Relaxed surfaces of ScPdSi (Pnma)

Miller indices refer to the conventional cell with roughly a = 6.6 Å, b = 4.1 Å, c = 7.4 Å. A slab's termination, or an adsorbate's site, needn't be the most stable one. Unless it was free, the lattice is the bulk crystal's, which may come from another functional.

A (101) slab (12 Pd, 12 Sc and 12 Si atoms), relaxed in r2SCAN:
36
Lattice="4.0691 0 0 0 9.9093 0 0 0 27.928" pbc="T T F"
Sc 3.052 9.286 7.617
Sc 1.017 4.439 7.722
Si 1.017 7.399 7.713
Pd 3.052 2.436 8.135
Si 1.017 1.194 8.178
Pd 3.052 6.443 8.432
Si 3.052 4.316 9.615
Pd 1.017 9.054 9.687
Pd 1.017 3.112 10.266
Sc 3.052 1.061 10.496
Si 3.052 8.053 10.546
Sc 1.017 6.088 10.583
Si 1.017 1.794 12.356
Sc 3.052 3.833 12.405
Sc 1.017 8.855 12.54
Pd 3.052 6.808 12.718
Si 1.017 5.584 13.407
Pd 3.052 1.061 13.495
Pd 1.017 3.3 14.433
Si 3.052 8.686 14.521
Pd 1.017 7.462 15.21
Sc 3.052 5.415 15.388
Sc 1.017 0.528 15.523
Si 3.052 2.567 15.572
Sc 3.052 8.182 17.344
Sc 1.017 3.3 17.432
Si 1.017 6.217 17.382
Pd 3.052 1.249 17.662
Pd 3.052 5.216 18.241
Si 1.017 0.044 18.313
Pd 1.017 7.827 19.496
Si 3.052 3.167 19.75
Pd 1.017 1.925 19.793
Si 3.052 6.872 20.215
Sc 3.052 9.831 20.206
Sc 1.017 4.984 20.31

A (101) slab with Pd2Sc2 beyond the crystal's formula (12 Pd, 12 Sc and 10 Si atoms), relaxed in r2SCAN:
34
Lattice="4.0691 0 0 0 9.9093 0 0 0 27.8346" pbc="T T F"
Sc 1.017 4.674 7.716
Sc 3.052 9.251 7.665
Pd 3.052 2.419 8.112
Si 1.017 1.163 8.153
Pd 3.052 6.575 8.636
Pd 1.017 8.852 9.43
Si 3.052 4.331 9.547
Pd 1.017 3.133 10.175
Sc 3.052 1.015 10.459
Sc 1.017 6.122 10.596
Si 3.052 8.124 10.616
Si 1.017 1.847 12.29
Sc 3.052 3.838 12.369
Sc 1.017 8.912 12.433
Pd 3.052 6.808 12.768
Pd 3.052 1.067 13.442
Si 1.017 5.566 13.382
Pd 1.017 3.294 14.392
Si 3.052 8.705 14.453
Pd 1.017 7.462 15.067
Sc 3.052 5.358 15.401
Sc 1.017 0.523 15.466
Si 3.052 2.514 15.544
Si 1.017 6.146 17.218
Sc 3.052 8.148 17.238
Sc 1.017 3.346 17.376
Pd 3.052 1.228 17.659
Si 1.017 0.03 18.288
Pd 3.052 5.418 18.405
Pd 1.017 7.695 19.198
Pd 1.017 1.941 19.722
Si 3.052 3.198 19.682
Sc 3.052 9.596 20.119
Sc 1.017 5.019 20.169

A (101) slab with Pd4Sc2 beyond the crystal's formula (14 Pd, 12 Sc and 10 Si atoms), relaxed in r2SCAN:
36
Lattice="4.0691 0 0 0 9.9093 0 0 0 27.928" pbc="T T F"
Pd 1.017 7.396 7.059
Sc 1.017 4.673 7.715
Sc 3.052 9.205 7.66
Pd 3.052 2.432 8.148
Si 1.017 1.215 8.259
Pd 3.052 6.487 8.629
Pd 1.017 8.933 9.525
Si 3.052 4.31 9.641
Pd 1.017 3.097 10.225
Sc 3.052 1.011 10.508
Sc 1.017 6.106 10.633
Si 3.052 8.082 10.619
Si 1.017 1.837 12.353
Sc 3.052 3.828 12.429
Sc 1.017 8.89 12.478
Pd 3.052 6.804 12.79
Si 1.017 5.58 13.433
Pd 3.052 1.042 13.481
Pd 1.017 3.319 14.447
Si 3.052 8.69 14.495
Pd 1.017 7.466 15.138
Sc 3.052 5.381 15.45
Sc 1.017 0.533 15.499
Si 3.052 2.524 15.575
Si 1.017 6.188 17.309
Sc 3.052 8.164 17.295
Sc 1.017 3.35 17.42
Pd 3.052 1.263 17.703
Si 1.017 0.051 18.287
Pd 3.052 5.337 18.403
Pd 1.017 7.784 19.299
Si 3.052 3.146 19.669
Pd 1.017 1.929 19.78
Sc 3.052 9.597 20.213
Sc 1.017 5.066 20.268
Pd 3.052 6.874 20.869

A (101) slab with Pd8Si4 beyond the crystal's formula (16 Pd, 8 Sc and 12 Si atoms), relaxed in r2SCAN:
36
Lattice="4.0691 0 0 0 9.9093 0 0 0 27.928" pbc="T T F"
Si 1.017 7.541 7.626
Pd 3.052 9.617 7.877
Pd 3.052 2.462 8.105
Pd 1.017 5.085 8.107
Si 1.017 1.134 8.184
Pd 3.052 6.915 8.648
Si 3.052 4.486 9.373
Pd 1.017 8.864 9.666
Pd 1.017 3.05 10.105
Sc 3.052 0.985 10.402
Sc 1.017 6.068 10.704
Si 3.052 8.121 10.813
Sc 3.052 3.877 12.225
Si 1.017 1.884 12.271
Sc 1.017 9.002 12.588
Pd 3.052 6.822 12.881
Si 1.017 5.474 13.392
Pd 3.052 1.168 13.498
Pd 1.017 3.193 14.43
Si 3.052 8.796 14.536
Pd 1.017 7.449 15.047
Sc 3.052 5.268 15.34
Sc 1.017 0.484 15.703
Si 3.052 2.477 15.657
Si 1.017 6.15 17.115
Sc 3.052 8.202 17.224
Sc 1.017 3.376 17.526
Pd 3.052 1.311 17.823
Pd 3.052 5.406 18.262
Si 1.017 9.784 18.554
Pd 1.017 7.355 19.28
Si 3.052 3.227 19.744
Pd 1.017 1.899 19.823
Pd 3.052 9.185 19.821
Pd 1.017 4.653 20.051
Si 3.052 6.729 20.302

A (101) slab with Sc4Si4 beyond the crystal's formula (8 Pd, 12 Sc and 12 Si atoms), relaxed in r2SCAN:
32
Lattice="4.0691 0 0 0 9.9093 0 0 0 27.2579" pbc="T T F"
Si 1.017 8.722 7.62
Sc 3.052 6.718 7.769
Sc 1.017 1.919 7.862
Si 3.052 3.77 7.884
Sc 3.052 9.43 9.507
Sc 1.017 4.612 9.627
Si 1.017 7.389 9.564
Pd 3.052 2.429 10.025
Si 1.017 1.18 10.589
Pd 3.052 6.718 10.789
Si 3.052 4.38 11.674
Pd 1.017 8.821 11.663
Pd 1.017 3.098 12.244
Sc 3.052 0.979 12.581
Sc 1.017 6.065 12.778
Si 3.052 8.083 12.874
Si 1.017 1.827 14.384
Sc 3.052 3.844 14.48
Sc 1.017 8.93 14.677
Pd 3.052 6.811 15.014
Pd 3.052 1.088 15.595
Si 1.017 5.53 15.583
Pd 1.017 3.191 16.469
Si 3.052 8.73 16.669
Pd 1.017 7.48 17.232
Sc 3.052 5.297 17.631
Si 3.052 2.52 17.693
Sc 1.017 0.48 17.751
Si 1.017 6.139 19.374
Sc 3.052 7.99 19.396
Sc 1.017 3.191 19.488
Si 3.052 1.187 19.638

A (101) slab with Sc4Si2 beyond the crystal's formula (10 Pd, 14 Sc and 12 Si atoms), relaxed in r2SCAN:
36
Lattice="4.0691 0 0 0 9.9093 0 0 0 27.928" pbc="T T F"
Sc 3.052 2.508 7.507
Si 1.017 7.527 7.549
Sc 3.052 9.306 7.593
Sc 1.017 4.876 7.694
Si 1.017 1.088 8.463
Pd 3.052 6.715 8.622
Si 3.052 4.347 9.467
Pd 1.017 8.835 9.65
Pd 1.017 3.105 10.046
Sc 3.052 1.043 10.489
Sc 1.017 6.076 10.675
Si 3.052 8.111 10.758
Si 1.017 1.871 12.266
Sc 3.052 3.85 12.322
Sc 1.017 8.978 12.559
Pd 3.052 6.817 12.855
Si 1.017 5.499 13.391
Pd 3.052 1.137 13.508
Pd 1.017 3.224 14.42
Si 3.052 8.771 14.537
Pd 1.017 7.454 15.073
Sc 3.052 5.292 15.369
Sc 1.017 0.511 15.606
Si 3.052 2.49 15.662
Si 1.017 6.159 17.17
Sc 3.052 8.194 17.253
Sc 1.017 3.318 17.439
Pd 3.052 1.256 17.882
Pd 3.052 5.435 18.278
Si 1.017 0.014 18.461
Pd 1.017 7.555 19.306
Si 3.052 3.273 19.465
Sc 3.052 9.394 20.234
Sc 1.017 4.964 20.335
Sc 1.017 1.853 20.421
Si 3.052 6.743 20.379
